Relaxed structures: Pm-3m Ni3Si(100) on P21/c HfO2(10-1)

6 cells of Ni3Si(100) on 2 of HfO2(10-1), with [010] along [101]; the film is strained by −0.3% and −3.1% in the plane and +1.7% along its normal. The learned potential PET-MAD placed the film on the substrate, for up to three pairs of terminations. DFT then relaxed up to 6 Å on each side of the interface, with the rest of the substrate held and the rest of the film rigid, and the same atoms of each slab alone.

The interface (40 Hf, 72 Ni, 80 O and 24 Si atoms), relaxed in r2SCAN+rVV10:
216
Lattice="0 6.7011 0 -10.3409 0 0 0 0 48" pbc="T T F"
O -5.58 5.865 7.287
O -0.41 5.865 7.287
Hf -5.343 0.942 8.224
Hf -0.172 0.942 8.224
O -6.394 2.889 8.195
O -1.224 2.889 8.195
O -9.11 2.549 8.408
O -3.94 2.549 8.408
Hf -10.25 4.399 8.603
Hf -5.08 4.399 8.603
O -9.373 6.367 9.246
O -4.202 6.367 9.246
O -6.844 0.722 9.454
O -1.673 0.722 9.454
Hf -7.598 2.687 9.894
Hf -2.427 2.687 9.894
O -6.49 4.677 10.098
O -1.319 4.677 10.098
O -9.009 4.205 10.435
O -3.838 4.205 10.435
Hf -7.963 6.146 10.648
Hf -2.792 6.146 10.648
O -8.628 1.393 11.175
O -3.457 1.393 11.175
O -6.049 2.514 11.368
O -0.878 2.514 11.368
Hf -5.387 4.398 12.012
Hf -0.217 4.398 12.012
O -6.411 6.389 12.164
O -1.241 6.389 12.164
O -9.086 5.922 12.433
O -3.916 5.922 12.433
Hf -10.132 1.22 12.54
Hf -4.962 1.22 12.54
O -9.493 3.136 13.204
O -4.323 3.136 13.204
O -6.908 4.235 13.367
O -1.737 4.235 13.367
Hf -7.542 6.173 14.001
Hf -2.371 6.173 14.001
O -6.504 1.446 14.141
O -1.334 1.446 14.141
O -9.007 0.967 14.404
O -3.837 0.967 14.404
Hf -7.97 2.941 14.544
Hf -2.799 2.941 14.544
O -8.604 4.879 15.178
O -3.433 4.879 15.178
O -6.018 5.977 15.341
O -0.848 5.977 15.341
Hf -5.385 1.214 15.976
Hf -0.214 1.214 15.976
O -6.422 3.188 16.116
O -1.252 3.188 16.116
O -9.089 2.709 16.378
O -3.919 2.709 16.378
Hf -10.127 4.683 16.518
Hf -4.956 4.683 16.518
O -9.493 6.621 17.153
O -4.323 6.621 17.153
O -6.908 1.018 17.316
O -1.737 1.018 17.316
Hf -7.542 2.956 17.95
Hf -2.371 2.956 17.95
O -6.504 4.93 18.09
O -1.334 4.93 18.09
O -9.007 4.452 18.353
O -3.837 4.452 18.353
Hf -7.97 6.426 18.493
Hf -2.799 6.426 18.493
O -8.604 1.662 19.127
O -3.433 1.662 19.127
O -6.018 2.761 19.29
O -0.848 2.761 19.29
Hf -5.385 4.698 19.924
Hf -0.214 4.698 19.924
O -6.422 6.673 20.065
O -1.252 6.673 20.065
O -9.089 6.194 20.327
O -3.919 6.194 20.327
Hf -10.127 1.467 20.467
Hf -4.956 1.467 20.467
O -9.493 3.404 21.102
O -4.323 3.404 21.102
O -6.908 4.503 21.265
O -1.737 4.503 21.265
Hf -7.547 6.43 21.918
Hf -2.384 6.432 21.914
O -1.336 1.712 22.043
O -6.495 1.701 22.058
O -9.002 1.24 22.293
O -3.845 1.238 22.313
Hf -7.969 3.218 22.432
Hf -2.805 3.221 22.445
O -8.637 5.125 23.042
O -3.481 5.131 23.07
O -0.907 6.275 23.305
O -6.117 6.255 23.375
Hf -5.382 1.488 23.891
Hf -0.194 1.488 23.866
O -6.414 3.439 24.025
O -1.227 3.446 23.994
O -9.048 2.968 24.3
O -3.88 2.971 24.333
Hf -4.967 4.945 24.523
Hf -10.134 4.964 24.468
O -9.37 0.189 24.947
O -4.252 0.187 24.97
O -6.716 1.341 25.448
O -1.539 1.367 25.391
Hf -7.601 3.242 25.843
Hf -2.353 3.296 25.842
O -1.313 5.189 25.917
O -6.488 5.043 26.107
O -9.027 4.715 26.249
O -3.76 4.747 26.248
Hf -2.741 6.647 26.247
Hf -7.931 6.635 26.323
O -8.74 1.897 26.968
O -3.46 1.956 26.98
Ni -9.52 4.592 28.242
Ni -6.248 4.58 28.239
Ni -2.996 4.558 28.344
Ni -9.764 1.105 28.407
Ni -4.596 2.69 28.366
Ni -1.086 6 28.442
Ni -2.674 1.154 28.527
Ni -7.893 2.762 28.486
Ni -1.079 3.016 28.491
Ni -6.292 1.111 28.624
Ni -4.526 6.3 28.579
Ni -7.968 6.25 28.789
Si -1.028 1.155 30.111
Ni -9.69 2.921 30.15
Si -4.532 4.524 30.111
Si -4.527 1.194 30.226
Ni -2.849 2.92 30.166
Ni -6.195 2.964 30.162
Si -7.951 4.46 30.159
Si -1.11 4.526 30.194
Ni -9.772 6.135 30.206
Ni -2.772 6.184 30.201
Si -7.998 1.23 30.283
Ni -6.198 6.109 30.256
Ni -9.702 1.189 31.921
Ni -6.245 1.193 31.922
Ni -2.803 1.196 31.914
Ni -1.085 2.843 31.917
Ni -7.968 2.869 31.95
Ni -7.98 6.203 31.929
Ni -4.525 2.871 31.957
Ni -9.709 4.529 31.968
Ni -6.248 4.531 32.004
Ni -2.794 4.536 31.959
Ni -4.508 6.206 31.968
Ni -1.088 6.225 31.978
Si -7.973 1.187 33.711
Si -4.526 1.187 33.711
Si -1.079 1.187 33.711
Ni -9.696 2.862 33.711
Ni -6.249 2.862 33.711
Ni -2.802 2.862 33.711
Si -7.973 4.537 33.711
Si -4.526 4.537 33.711
Si -1.079 4.537 33.711
Ni -9.696 6.212 33.711
Ni -6.249 6.212 33.711
Ni -2.802 6.212 33.711
Ni -9.696 1.187 35.469
Ni -6.249 1.187 35.469
Ni -2.802 1.187 35.469
Ni -7.973 2.862 35.469
Ni -4.526 2.862 35.469
Ni -1.079 2.862 35.469
Ni -9.696 4.537 35.469
Ni -6.249 4.537 35.469
Ni -2.802 4.537 35.469
Ni -7.973 6.212 35.469
Ni -4.526 6.212 35.469
Ni -1.079 6.212 35.469
Si -7.971 1.187 37.208
Si -4.524 1.187 37.208
Si -1.077 1.187 37.208
Ni -9.697 2.862 37.218
Ni -6.25 2.862 37.218
Ni -2.803 2.862 37.218
Si -7.971 4.537 37.208
Si -4.524 4.537 37.208
Si -1.077 4.537 37.208
Ni -9.697 6.213 37.218
Ni -6.25 6.213 37.218
Ni -2.803 6.213 37.218
Ni -9.695 1.188 38.982
Ni -6.248 1.188 38.982
Ni -2.801 1.188 38.982
Ni -7.971 2.862 38.972
Ni -4.524 2.862 38.972
Ni -1.077 2.862 38.972
Ni -9.695 4.538 38.982
Ni -6.248 4.538 38.982
Ni -2.801 4.538 38.982
Ni -7.971 6.213 38.972
Ni -4.524 6.213 38.972
Ni -1.077 6.213 38.972
Si -7.969 1.187 40.622
Si -4.522 1.187 40.622
Si -1.075 1.187 40.622
Si -7.969 4.537 40.622
Si -4.522 4.537 40.622
Si -1.075 4.537 40.622
Ni -9.694 2.862 40.764
Ni -6.247 2.862 40.764
Ni -2.8 2.862 40.764
Ni -9.694 6.213 40.764
Ni -6.247 6.213 40.764
Ni -2.8 6.213 40.764

The strained slab of Pm-3m Ni3Si(100) alone (72 Ni and 24 Si atoms), relaxed in r2SCAN+rVV10:
96
Lattice="0 6.7011 0 -10.3409 0 0 0 0 25.6" pbc="T T F"
Ni -9.713 1.187 6.653
Ni -6.266 1.187 6.653
Ni -2.819 1.187 6.653
Ni -7.99 2.862 6.675
Ni -4.543 2.862 6.675
Ni -1.096 2.862 6.675
Ni -9.713 4.537 6.653
Ni -6.266 4.537 6.653
Ni -2.819 4.537 6.653
Ni -7.99 6.213 6.675
Ni -4.543 6.213 6.675
Ni -1.096 6.213 6.675
Si -7.989 1.187 8.32
Si -4.542 1.187 8.32
Si -1.095 1.187 8.32
Si -7.989 4.537 8.32
Si -4.542 4.537 8.32
Si -1.095 4.537 8.32
Ni -9.713 2.862 8.363
Ni -6.266 2.862 8.363
Ni -2.819 2.862 8.363
Ni -9.713 6.212 8.363
Ni -6.266 6.212 8.363
Ni -2.819 6.212 8.363
Ni -9.713 1.186 10.103
Ni -6.266 1.186 10.103
Ni -2.819 1.186 10.103
Ni -7.989 2.862 10.107
Ni -4.543 2.862 10.107
Ni -1.096 2.862 10.107
Ni -9.713 4.537 10.103
Ni -6.266 4.537 10.103
Ni -2.819 4.537 10.103
Ni -7.989 6.212 10.107
Ni -4.543 6.212 10.107
Ni -1.096 6.212 10.107
Si -7.989 1.186 11.862
Si -4.542 1.186 11.862
Si -1.095 1.186 11.862
Ni -9.713 2.861 11.862
Ni -6.266 2.861 11.862
Ni -2.819 2.861 11.862
Si -7.989 4.537 11.862
Si -4.542 4.537 11.862
Si -1.095 4.537 11.862
Ni -9.713 6.212 11.862
Ni -6.266 6.212 11.862
Ni -2.819 6.212 11.862
Ni -9.713 1.186 13.62
Ni -6.266 1.186 13.62
Ni -2.819 1.186 13.62
Ni -7.989 2.861 13.62
Ni -4.542 2.861 13.62
Ni -1.095 2.861 13.62
Ni -9.713 4.537 13.62
Ni -6.266 4.537 13.62
Ni -2.819 4.537 13.62
Ni -7.989 6.212 13.62
Ni -4.542 6.212 13.62
Ni -1.095 6.212 13.62
Si -7.987 1.187 15.359
Si -4.54 1.187 15.359
Si -1.093 1.187 15.359
Ni -9.713 2.862 15.369
Ni -6.266 2.862 15.369
Ni -2.819 2.862 15.369
Si -7.987 4.537 15.359
Si -4.54 4.537 15.359
Si -1.093 4.537 15.359
Ni -9.713 6.212 15.369
Ni -6.266 6.212 15.369
Ni -2.819 6.212 15.369
Ni -9.711 1.187 17.133
Ni -6.264 1.187 17.133
Ni -2.817 1.187 17.133
Ni -7.988 2.862 17.123
Ni -4.541 2.862 17.123
Ni -1.094 2.862 17.123
Ni -9.711 4.538 17.133
Ni -6.264 4.538 17.133
Ni -2.817 4.538 17.133
Ni -7.988 6.212 17.123
Ni -4.541 6.212 17.123
Ni -1.094 6.212 17.123
Si -7.986 1.186 18.773
Si -4.539 1.186 18.773
Si -1.092 1.186 18.773
Si -7.986 4.537 18.773
Si -4.539 4.537 18.773
Si -1.092 4.537 18.773
Ni -9.711 2.862 18.915
Ni -6.264 2.862 18.915
Ni -2.817 2.862 18.915
Ni -9.711 6.212 18.915
Ni -6.264 6.212 18.915
Ni -2.817 6.212 18.915

The interface (40 Hf, 72 Ni, 80 O and 24 Si atoms), relaxed in r2SCAN+rVV10:
216
Lattice="0 6.7011 0 -10.3409 0 0 0 0 48" pbc="T T F"
O -5.58 5.865 7.219
O -0.41 5.865 7.219
O -6.394 2.889 8.126
O -1.224 2.889 8.126
Hf -5.343 0.942 8.156
Hf -0.172 0.942 8.156
O -9.11 2.549 8.34
O -3.94 2.549 8.34
Hf -10.25 4.399 8.534
Hf -5.08 4.399 8.534
O -9.373 6.367 9.178
O -4.202 6.367 9.178
O -6.844 0.722 9.386
O -1.673 0.722 9.386
Hf -7.598 2.687 9.825
Hf -2.427 2.687 9.825
O -6.49 4.677 10.029
O -1.319 4.677 10.029
O -9.009 4.205 10.367
O -3.838 4.205 10.367
Hf -7.963 6.146 10.579
Hf -2.792 6.146 10.579
O -8.628 1.393 11.107
O -3.457 1.393 11.107
O -6.049 2.514 11.3
O -0.878 2.514 11.3
Hf -5.387 4.398 11.943
Hf -0.217 4.398 11.943
O -6.411 6.389 12.096
O -1.241 6.389 12.096
O -9.086 5.922 12.365
O -3.916 5.922 12.365
Hf -10.132 1.22 12.471
Hf -4.962 1.22 12.471
O -9.493 3.136 13.135
O -4.323 3.136 13.135
O -6.908 4.235 13.298
O -1.737 4.235 13.298
Hf -7.542 6.173 13.932
Hf -2.371 6.173 13.932
O -6.504 1.446 14.073
O -1.334 1.446 14.073
O -9.007 0.967 14.335
O -3.837 0.967 14.335
Hf -7.97 2.941 14.475
Hf -2.799 2.941 14.475
O -8.604 4.879 15.11
O -3.433 4.879 15.11
O -6.018 5.977 15.273
O -0.848 5.977 15.273
Hf -5.385 1.214 15.907
Hf -0.214 1.214 15.907
O -6.422 3.188 16.047
O -1.252 3.188 16.047
O -9.089 2.709 16.31
O -3.919 2.709 16.31
Hf -10.127 4.683 16.45
Hf -4.956 4.683 16.45
O -9.493 6.621 17.084
O -4.323 6.621 17.084
O -6.908 1.018 17.247
O -1.737 1.018 17.247
Hf -7.542 2.956 17.881
Hf -2.371 2.956 17.881
O -6.504 4.93 18.021
O -1.334 4.93 18.021
O -9.007 4.452 18.284
O -3.837 4.452 18.284
Hf -7.97 6.426 18.424
Hf -2.799 6.426 18.424
O -8.604 1.662 19.059
O -3.433 1.662 19.059
O -6.018 2.761 19.221
O -0.848 2.761 19.221
Hf -5.385 4.698 19.856
Hf -0.214 4.698 19.856
O -6.422 6.673 19.996
O -1.252 6.673 19.996
O -9.089 6.194 20.259
O -3.919 6.194 20.259
Hf -10.127 1.467 20.399
Hf -4.956 1.467 20.399
O -9.493 3.404 21.033
O -4.323 3.404 21.033
O -6.908 4.503 21.196
O -1.737 4.503 21.196
Hf -7.541 6.434 21.842
Hf -2.382 6.439 21.841
O -6.501 1.708 21.981
O -1.339 1.716 21.966
O -9.007 1.234 22.227
O -3.842 1.243 22.25
Hf -7.967 3.209 22.369
Hf -2.803 3.22 22.369
O -8.621 5.133 22.985
O -3.45 5.136 23.012
O -6.046 6.27 23.235
O -0.896 6.273 23.219
Hf -5.386 1.478 23.837
Hf -0.204 1.484 23.804
O -6.386 3.423 23.946
O -1.235 3.423 23.933
O -9.045 2.946 24.231
O -3.872 2.967 24.276
Hf -10.135 4.948 24.373
Hf -4.962 4.962 24.432
O -9.432 0.209 24.925
O -4.245 0.214 24.987
O -6.809 1.344 25.326
O -1.593 1.345 25.322
Hf -7.557 3.309 25.784
Hf -2.388 3.294 25.753
O -1.363 5.115 25.844
O -6.534 5.162 25.797
O -8.981 4.716 26.052
O -3.847 4.697 26.221
Hf -7.942 6.567 26.213
Hf -2.716 6.61 26.257
O -3.31 1.932 27.136
O -8.606 1.998 27.125
Ni -4.047 4.706 28.311
Ni -0.935 4.206 28.443
Ni -7.562 0.879 28.549
Ni -4.475 0.938 28.479
Si -9.392 2.664 28.541
Ni -0.819 1.083 28.614
Si -2.624 2.649 28.62
Ni -7.701 4.565 28.583
Si -6.053 2.834 28.674
Si -5.952 6.017 28.774
Si -9.485 6.128 28.794
Si -2.458 6.165 28.924
Ni -4.289 2.797 30.164
Ni -9.414 1.12 30.335
Ni -7.733 2.76 30.256
Ni -9.469 4.378 30.255
Ni -5.989 1.1 30.394
Ni -2.579 1.149 30.384
Ni -0.822 2.747 30.368
Ni -5.98 4.424 30.383
Ni -2.536 4.391 30.371
Ni -4.262 6.099 30.405
Ni -0.792 6.095 30.396
Ni -7.724 6.102 30.451
Ni -7.729 1.129 32.113
Ni -4.262 1.133 32.105
Ni -0.817 1.067 32.117
Ni -7.736 4.388 32.1
Ni -4.276 4.385 32.108
Ni -0.797 4.435 32.107
Si -5.996 2.749 32.162
Si -9.46 2.758 32.162
Si -2.526 2.772 32.179
Si -9.418 6.102 32.165
Si -5.988 6.12 32.173
Si -2.562 6.095 32.158
Ni -9.439 1.082 33.886
Ni -5.992 1.082 33.886
Ni -2.545 1.082 33.886
Ni -7.715 2.757 33.886
Ni -4.269 2.757 33.886
Ni -0.822 2.757 33.886
Ni -9.439 4.433 33.886
Ni -5.992 4.433 33.886
Ni -2.545 4.433 33.886
Ni -7.715 6.108 33.886
Ni -4.269 6.108 33.886
Ni -0.822 6.108 33.886
Ni -7.715 1.082 35.644
Ni -4.269 1.082 35.644
Ni -0.822 1.082 35.644
Si -9.439 2.757 35.644
Si -5.992 2.757 35.644
Si -2.545 2.757 35.644
Ni -7.715 4.433 35.644
Ni -4.269 4.433 35.644
Ni -0.822 4.433 35.644
Si -9.439 6.108 35.644
Si -5.992 6.108 35.644
Si -2.545 6.108 35.644
Ni -9.44 1.082 37.389
Ni -5.993 1.082 37.389
Ni -2.546 1.082 37.389
Ni -7.716 2.758 37.39
Ni -4.269 2.758 37.39
Ni -0.823 2.758 37.39
Ni -9.44 4.433 37.389
Ni -5.993 4.433 37.389
Ni -2.546 4.433 37.389
Ni -7.716 6.109 37.39
Ni -4.269 6.109 37.39
Ni -0.823 6.109 37.39
Ni -7.716 1.083 39.13
Ni -4.27 1.083 39.13
Ni -0.823 1.083 39.13
Ni -7.716 4.434 39.13
Ni -4.27 4.434 39.13
Ni -0.823 4.434 39.13
Si -9.438 2.759 39.167
Si -5.991 2.759 39.167
Si -2.544 2.759 39.167
Si -9.438 6.11 39.167
Si -5.991 6.11 39.167
Si -2.544 6.11 39.167
Ni -9.44 1.083 40.8
Ni -5.993 1.083 40.8
Ni -2.546 1.083 40.8
Ni -7.716 2.759 40.821
Ni -4.269 2.759 40.821
Ni -0.822 2.759 40.821
Ni -9.44 4.433 40.8
Ni -5.993 4.433 40.8
Ni -2.546 4.433 40.8
Ni -7.716 6.11 40.821
Ni -4.269 6.11 40.821
Ni -0.822 6.11 40.821

The strained slab of Pm-3m Ni3Si(100) alone (72 Ni and 24 Si atoms), relaxed in r2SCAN+rVV10:
96
Lattice="0 6.7011 0 -10.3409 0 0 0 0 25.6" pbc="T T F"
Ni -7.711 1.085 6.632
Ni -4.264 1.085 6.632
Ni -0.817 1.085 6.632
Ni -7.711 4.435 6.632
Ni -4.264 4.435 6.632
Ni -0.817 4.435 6.632
Si -9.435 2.76 6.821
Si -5.988 2.76 6.821
Si -2.541 2.76 6.821
Si -9.435 6.111 6.821
Si -5.988 6.111 6.821
Si -2.541 6.111 6.821
Ni -7.711 2.76 8.438
Ni -4.264 2.76 8.438
Ni -0.817 2.76 8.438
Ni -7.711 6.111 8.438
Ni -4.264 6.111 8.438
Ni -0.817 6.111 8.438
Ni -9.435 1.085 8.454
Ni -5.988 1.085 8.454
Ni -2.541 1.085 8.454
Ni -9.435 4.435 8.454
Ni -5.988 4.435 8.454
Ni -2.541 4.435 8.454
Ni -7.711 1.085 10.202
Ni -4.264 1.085 10.202
Ni -0.817 1.085 10.202
Ni -7.711 4.435 10.202
Ni -4.264 4.435 10.202
Ni -0.817 4.435 10.202
Si -9.435 2.76 10.261
Si -5.988 2.76 10.261
Si -2.541 2.76 10.261
Si -9.435 6.111 10.261
Si -5.988 6.111 10.261
Si -2.541 6.111 10.261
Ni -9.435 1.085 11.98
Ni -5.988 1.085 11.98
Ni -2.541 1.085 11.98
Ni -7.711 2.76 11.98
Ni -4.264 2.76 11.98
Ni -0.817 2.76 11.98
Ni -9.435 4.435 11.98
Ni -5.988 4.435 11.98
Ni -2.541 4.435 11.98
Ni -7.711 6.111 11.98
Ni -4.264 6.111 11.98
Ni -0.817 6.111 11.98
Ni -7.711 1.085 13.739
Ni -4.264 1.085 13.739
Ni -0.817 1.085 13.739
Si -9.435 2.76 13.739
Si -5.988 2.76 13.739
Si -2.541 2.76 13.739
Ni -7.711 4.435 13.739
Ni -4.264 4.435 13.739
Ni -0.817 4.435 13.739
Si -9.435 6.111 13.739
Si -5.988 6.111 13.739
Si -2.541 6.111 13.739
Ni -9.436 1.085 15.484
Ni -5.989 1.085 15.484
Ni -2.542 1.085 15.484
Ni -7.712 2.761 15.484
Ni -4.265 2.761 15.484
Ni -0.818 2.761 15.484
Ni -9.436 4.436 15.484
Ni -5.989 4.436 15.484
Ni -2.542 4.436 15.484
Ni -7.712 6.111 15.484
Ni -4.265 6.111 15.484
Ni -0.818 6.111 15.484
Ni -7.712 1.086 17.224
Ni -4.266 1.086 17.224
Ni -0.818 1.086 17.224
Ni -7.712 4.436 17.224
Ni -4.266 4.436 17.224
Ni -0.818 4.436 17.224
Si -9.434 2.762 17.262
Si -5.987 2.762 17.262
Si -2.54 2.762 17.262
Si -9.434 6.112 17.262
Si -5.987 6.112 17.262
Si -2.54 6.112 17.262
Ni -9.436 1.085 18.894
Ni -5.989 1.085 18.894
Ni -2.542 1.085 18.894
Ni -7.712 2.762 18.916
Ni -4.265 2.762 18.916
Ni -0.818 2.762 18.916
Ni -9.436 4.436 18.894
Ni -5.989 4.436 18.894
Ni -2.542 4.436 18.894
Ni -7.712 6.112 18.916
Ni -4.265 6.112 18.916
Ni -0.818 6.112 18.916
